Relaxed surfaces of AlNbO4 (C2/m)

Miller indices refer to the conventional cell with roughly a = 12.2 Å, b = 3.8 Å, c = 6.5 Å, beta = 107.8°. A slab's termination, or an adsorbate's site, needn't be the most stable one. Unless it was free, the lattice is the bulk crystal's, which may come from another functional.

A (110) slab with H added as an adsorbate (Al6HNb6O24, net moment 1 μB), relaxed in r2SCAN with the first 12 atoms held:
37
Lattice="6.3531 0 0 -1.8892 6.2008 0 0 0 24.5026" pbc="T T F"
O 1.094 4.487 6.12
O 2.786 2.36 6.589
O 2.95 6.173 6.732
Al 2.768 4.296 6.829
O 4.572 3.984 6.905
Nb 4.554 1.715 7.175
O -0.002 2.289 7.569
Nb -0.04 4.537 7.554
O 1.673 0.125 7.87
Al 1.706 1.915 8.141
O 1.925 3.91 8.412
O 3.755 1.626 8.823
O -0.218 4.14 9.624
O 1.538 1.953 10.047
Al 1.597 3.928 10.277
O 1.767 5.736 10.612
Nb 3.502 1.311 10.764
O 3.352 3.599 10.771
Nb 5.065 4.215 11.247
O 5.195 1.905 11.259
O -1.448 5.998 11.364
Al 0.587 1.592 11.709
O 0.696 3.54 11.928
O 2.419 1.365 12.368
O 4.957 3.928 13.212
O 0.286 1.536 13.585
Al 0.386 3.648 13.861
O 0.555 5.465 14.204
Nb 2.248 1.051 14.309
O 2.077 3.213 14.432
Nb 3.858 3.906 14.854
O 3.922 1.59 14.981
Al 5.715 1.327 15.131
O 3.65 5.675 15.296
O -0.588 3.164 15.381
O 1.044 1.054 16.004
H 1.062 0.201 16.455

A (110) slab with H added as an adsorbate (Al6HNb6O24, net moment 1 μB), relaxed in r2SCAN with the first 12 atoms held:
37
Lattice="6.3531 0 0 -1.8892 6.2008 0 0 0 24.5026" pbc="T T F"
O 1.094 4.487 6.12
O 2.786 2.36 6.589
O 2.95 6.173 6.732
Al 2.768 4.296 6.829
O 4.572 3.984 6.905
Nb 4.554 1.715 7.175
O -0.002 2.289 7.569
Nb -0.04 4.537 7.554
O 1.673 0.125 7.87
Al 1.706 1.915 8.141
O 1.925 3.91 8.412
O 3.755 1.626 8.823
O -0.221 4.13 9.619
O 1.531 1.958 10.036
Al 1.601 3.931 10.269
O 1.766 5.734 10.596
Nb 3.474 1.305 10.785
O 3.337 3.591 10.801
Nb 5.059 4.222 11.22
O 5.168 1.935 11.278
O -1.507 6.002 11.254
Al 0.569 1.57 11.672
O 0.704 3.537 11.913
O 2.369 1.289 12.361
O 5.059 4.136 13.227
O 0.233 1.511 13.516
Al 0.442 3.666 13.797
O 0.924 5.426 14.225
Nb 2.15 1.15 14.399
O 2.121 3.154 14.376
H 1.845 5.421 14.597
Nb 3.987 3.826 14.849
Al 5.708 1.236 15.093
O 3.914 1.632 15.089
O 3.454 5.59 15.144
O -0.526 3.132 15.316
O 1.017 0.91 15.797

A (110) slab with H added as an adsorbate (Al6HNb6O24, net moment 1 μB), relaxed in r2SCAN with the first 12 atoms held:
37
Lattice="6.3531 0 0 -1.8892 6.2008 0 0 0 24.5026" pbc="T T F"
O 1.094 4.487 6.12
O 2.786 2.36 6.589
O 2.95 6.173 6.732
Al 2.768 4.296 6.829
O 4.572 3.984 6.905
Nb 4.554 1.715 7.175
O -0.002 2.289 7.569
Nb -0.04 4.537 7.554
O 1.673 0.125 7.87
Al 1.706 1.915 8.141
O 1.925 3.91 8.412
O 3.755 1.626 8.823
O -0.22 4.139 9.618
O 1.536 1.955 10.042
Al 1.605 3.929 10.269
O 1.767 5.732 10.61
Nb 3.494 1.307 10.784
O 3.355 3.6 10.768
Nb 5.071 4.202 11.223
O 5.201 1.91 11.258
O -1.446 5.983 11.367
Al 0.6 1.58 11.705
O 0.703 3.545 11.919
O 2.413 1.377 12.365
O 4.966 3.925 13.221
O 0.286 1.539 13.566
Al 0.437 3.67 13.808
O 0.636 5.444 14.146
Nb 2.239 1.016 14.385
O 2.144 3.235 14.398
Nb 3.909 3.794 14.836
O 4.012 1.606 14.942
Al 5.812 1.413 15.161
O -0.535 3.228 15.383
O 3.761 5.655 15.627
O 1.125 1.058 15.877
H 4.583 5.742 16.162

A (110) slab with H added as an adsorbate (Al6HNb6O24, net moment 1 μB), relaxed in r2SCAN with the first 12 atoms held:
37
Lattice="6.3531 0 0 -1.8892 6.2008 0 0 0 24.5026" pbc="T T F"
O 1.094 4.487 6.12
O 2.786 2.36 6.589
O 2.95 6.173 6.732
Al 2.768 4.296 6.829
O 4.572 3.984 6.905
Nb 4.554 1.715 7.175
O -0.002 2.289 7.569
Nb -0.04 4.537 7.554
O 1.673 0.125 7.87
Al 1.706 1.915 8.141
O 1.925 3.91 8.412
O 3.755 1.626 8.823
O -0.229 4.143 9.622
O 1.545 1.952 10.044
Al 1.611 3.936 10.26
O 1.755 5.737 10.592
Nb 3.502 1.31 10.79
O 3.365 3.618 10.78
O 5.215 1.899 11.244
Nb -1.273 4.202 11.241
O -1.417 5.982 11.423
Al 0.618 1.582 11.706
O 0.725 3.558 11.893
O 2.436 1.394 12.38
O 5.021 3.865 13.246
O 0.291 1.617 13.561
Al 0.468 3.676 13.74
O 0.596 5.457 14.141
Nb 2.259 1.038 14.418
O 2.105 3.266 14.411
Nb 3.841 3.904 14.81
O 4.018 1.662 14.999
Al 5.795 1.233 15.102
O 3.627 5.654 15.249
O -0.446 3.222 15.455
O 1.108 1.064 15.862
H 0.008 3.517 16.249
